Relaxed structures: VMoF6

In VMoF6, every V atom was replaced by Nb or Ta. Each began in the structure of VMoF6, and the atoms and the lattice relaxed within its symmetry.

VMoF6 (R-3), spin-polarized, relaxed in PBEsol (VASP):
{"group": "R-3", "cell": {"a": 5.132, "c": 13.922}, "sites": [["F", "18f", 0.0058, 0.378, 0.7491], ["Mo", "3b", 0, 0, 0.5], ["V", "3a", 0, 0, 0]]}

VMoF6 (R-3), spin-polarized, relaxed in r2SCAN (GPAW):
{"group": "R-3", "cell": {"a": 5.095, "c": 14.06}, "sites": [["F", "18f", 0.0095, 0.6388, 0.7487], ["Mo", "3b", 0, 0, 0.5], ["V", "3a", 0, 0, 0]]}

NbMoF6 (R-3), held on the lattice of VMoF6, spin-polarized, relaxed in PBEsol (VASP) (doubtful):
{"group": "R-3", "cell": {"a": 5.13, "c": 13.923}, "sites": [["F", "18f", 0.0012, 0.6541, 0.7504], ["Mo", "3b", 0, 0, 0.5], ["Nb", "3a", 0, 0, 0]]}

NbMoF6 (R-3), held on the lattice of VMoF6, spin-polarized, relaxed in r2SCAN (GPAW):
{"group": "R-3", "cell": {"a": 5.095, "c": 14.06}, "sites": [["F", "18f", 0.0012, 0.6629, 0.2497], ["Mo", "3b", 0, 0, 0.5], ["Nb", "3a", 0, 0, 0]]}
